Relaxed point defects in Bi2WO6 (Pca21)

Each is one defect in a periodic cell, named by the atoms that it adds and removes. Nearby atoms may have rearranged, and its site needn't be the most stable one. Unless it was free, the lattice is the bulk crystal's, which may come from another functional.

One O vacancy (Bi32O95W16), relaxed in r2SCAN:
143
Lattice="0 0 10.9997 -10.9603 0 -5.4999 0 -16.5685 -10.9997" pbc="T T T"
O -9.52 -16.559 -15.069
Bi -10.839 -15.279 -13.898
O -8.606 -14.211 -13.3
O -9.673 -16.56 -12.319
O -4.193 -16.565 -12.318
O -9.463 -12.125 -11.964
Bi -8.352 -15.299 -11.137
Bi -2.871 -15.292 -11.148
W -10.934 -12.433 -10.983
W -5.445 -12.434 -10.987
O -5.103 -14.223 -10.555
O -10.581 -14.211 -10.542
O -9.519 -16.566 -9.569
O -4.03 -16.567 -9.572
O -7.034 -12.736 -9.525
O -9.661 -8.279 -9.547
O -9.698 -12.113 -9.215
O -4.223 -12.137 -9.227
Bi -5.551 -9.558 -8.461
Bi -10.85 -15.306 -8.386
Bi -5.348 -15.296 -8.401
Bi -8.31 -7.033 -8.414
W -8.238 -12.458 -8.23
W -2.749 -12.431 -8.241
O -2.362 -10.655 -7.853
O -8.597 -14.232 -7.824
O -3.095 -14.224 -7.811
O -7.783 -10.669 -7.823
O -10.567 -5.93 -7.82
O -6.747 -8.337 -6.9
O -4.017 -8.27 -6.887
O -9.673 -16.563 -6.816
O -4.189 -16.565 -6.82
O -6.65 -12.794 -6.778
O -1.171 -12.736 -6.777
O -9.492 -8.279 -6.781
O -9.413 -3.806 -6.767
O -3.984 -12.161 -6.47
O -9.445 -12.146 -6.467
Bi -8.014 -9.662 -5.757
Bi -2.568 -9.579 -5.765
Bi -10.858 -6.938 -5.807
Bi -5.352 -7.035 -5.678
Bi -8.35 -15.301 -5.632
Bi -2.863 -15.298 -5.648
W -5.453 -12.459 -5.489
W -10.935 -12.421 -5.489
W -8.202 -4.125 -5.483
O -5.91 -10.671 -5.171
O -0.402 -10.653 -5.089
O -8.64 -5.913 -5.147
O -3.172 -5.909 -5.116
O -10.581 -14.211 -5.036
O -5.108 -14.237 -5.03
O -7.858 -2.345 -5.041
O -6.954 -8.334 -4.171
O -4.042 -16.566 -4.069
O -4.217 -8.27 -4.125
O -1.439 -8.297 -4.149
O -7.039 -12.735 -4.019
O -1.566 -12.743 -4.031
O -9.785 -3.848 -4.009
O -4.307 -3.815 -4.011
O -9.706 -12.106 -3.726
O -4.234 -12.112 -3.732
O -1.495 -4.461 -3.705
O -6.97 -4.443 -3.737
Bi -8.549 -7.113 -3.071
Bi -10.937 -9.395 -3.008
Bi -2.886 -7.016 -2.962
Bi -5.364 -15.295 -2.893
Bi -0.147 -9.579 -2.947
Bi -5.635 -9.546 -2.933
Bi -8.103 -1.27 -2.882
W -8.248 -12.427 -2.732
W -2.768 -12.428 -2.741
W -5.52 -4.139 -2.732
W -0.037 -4.12 -2.716
O -2.328 -10.652 -2.363
O -7.831 -10.643 -2.351
O -5.056 -5.907 -2.354
O -3.121 -14.213 -2.305
O -10.598 -5.92 -2.326
O -5.88 -2.354 -2.289
O -6.755 -8.334 -1.369
O -4.029 -8.28 -1.386
O -1.3 -8.254 -1.41
O -6.653 -12.734 -1.274
O -1.163 -12.747 -1.287
O -9.411 -3.844 -1.253
O -3.913 -3.804 -1.27
O -6.937 -0.009 -1.315
O -9.524 -8.305 -1.245
O -3.977 -12.128 -0.975
O -6.732 -4.459 -0.967
O -1.241 -4.457 -0.948
Bi -8.071 -9.576 -0.168
Bi -2.591 -9.533 -0.182
Bi -5.374 -7.015 -0.228
Bi -10.835 -7.02 -0.126
Bi -5.611 -1.276 -0.145
Bi -0.129 -1.258 -0.122
W -8.197 -4.153 0.026
W -2.725 -4.124 0.027
O -0.381 -10.635 0.339
O -5.856 -10.653 0.389
O -8.624 -5.919 0.445
O -3.16 -5.898 0.397
O -7.85 -2.364 0.457
O -2.352 -2.341 0.457
O -1.434 -8.24 1.335
O -6.91 -8.291 1.38
O -4.166 -8.269 1.362
O -6.775 -0.003 1.43
O -1.29 0 1.433
O -1.548 -12.722 1.462
O -9.792 -3.837 1.498
O -4.297 -3.798 1.481
O -6.961 -4.44 1.782
O -1.502 -4.438 1.795
Bi -2.856 -6.987 2.549
Bi -8.094 -1.27 2.608
Bi -2.615 -1.272 2.607
W -5.498 -4.126 2.771
W -0.03 -4.14 2.784
O -5.06 -5.898 3.142
O -5.864 -2.338 3.206
O -0.375 -2.348 3.209
O -1.257 -8.278 4.087
O -3.924 -3.798 4.235
O -6.932 0.001 4.183
O -1.452 -0.007 4.185
O -6.74 -4.431 4.524
O -1.263 -4.43 4.546
Bi -5.609 -1.268 5.352
Bi -0.126 -1.273 5.354
W -2.732 -4.127 5.529
O -2.363 -2.349 5.976
O -6.788 0.001 6.934
O -1.301 -0.003 6.933
Bi -2.634 -1.267 8.107
O -0.401 -2.353 8.699
O -1.448 0 9.683
